La2CuAuZn4SnGe (Amm2)

La2CuAuZn4SnGe was derived from LaAuZn2Ge (I4mm; itself a constructed crystal) by replacing 50% of the Au by Cu in an ordered pattern, then replacing 50% of the Ge by Sn in an ordered pattern.

Method
The geometry is from r2SCAN (500 eV cutoff) under symmetry constraints. Values from PBEsol, the machine-learned potential PET-OMAD-S and the hybrid HISS follow a separate relaxation.

Computing times, on virtual CPUs of a shared AMD EPYC server
Method | k-points | One run
r2SCAN | 6×5×6 | 1.8 min on 1 CPU
PBEsol | 6×5×6 | 76 s on 1 CPU
r2SCAN+D3(BJ) | 6×5×6 | 2.2 min on 4 CPUs
HISS | 6×5×6 | 89 s on 8 CPUs
HSE06 | 6×5×6 | 89 s on 8 CPUs
PET-OMAD-S | n/a | under 1 s on 1 CPU
One run is the wall time to compute the 10-atom cell from scratch, at fixed geometry with those k-points, plus any analysis of its bands, orbitals and charges, which differs between methods.

HISS tends to make a metal's bands too wide and its moments too large, so a GGA is often nearer to measurement. HISS is a doubly range-separated hybrid on PBE, with exact exchange only at middle range. The density of states is a broadened average over interpolated bands, and can be 20% or more from the value at the Fermi level itself.

Structure
data_La2CuAuZn4SnGe
_symmetry_space_group_name_H-M 'Amm2'
_symmetry_Int_Tables_number 38
_cell_length_a 6.196
_cell_length_b 6.105
_cell_length_c 10.763
_cell_angle_alpha 90
_cell_angle_beta 90
_cell_angle_gamma 90
loop_
_atom_site_label
_atom_site_fract_x
_atom_site_fract_y
_atom_site_fract_z
Zn1 0.2839 0.2376 0.2453
Sn1 0 0 0.6176
Ge1 0.5 0 0.0855
La1 0 0 0.9892
La2 0.5 0 0.4957
Cu1 0.5 0 0.866
Au1 0 0 0.3601

Stability
At 0 K, r2SCAN finds no imaginary vibration at the zone centre, though PET-OMAD-S finds almost no stiffness against one strain.

Properties
Property | Method and value
Formation energy (eV/atom) | r2SCAN gives −0.550, PBEsol gives −0.510, PET-OMAD-S gives −0.503
Volume per atom (Å³) | r2SCAN gives 20.36, PBEsol gives 19.78, PET-OMAD-S gives 19.75, HISS gives 20.54
Bulk modulus (GPa) | PBEsol gives 88
Density of states within 0.4 eV of E_F (states/eV per atom) | r2SCAN gives 0.37, PBEsol gives 0.40, HISS gives 0.32
Shear modulus (GPa) | PBEsol gives 36
Debye temperature from elasticity (K) | PBEsol gives 256

It has no band gap in r2SCAN. It has none in HISS or HSE06 either.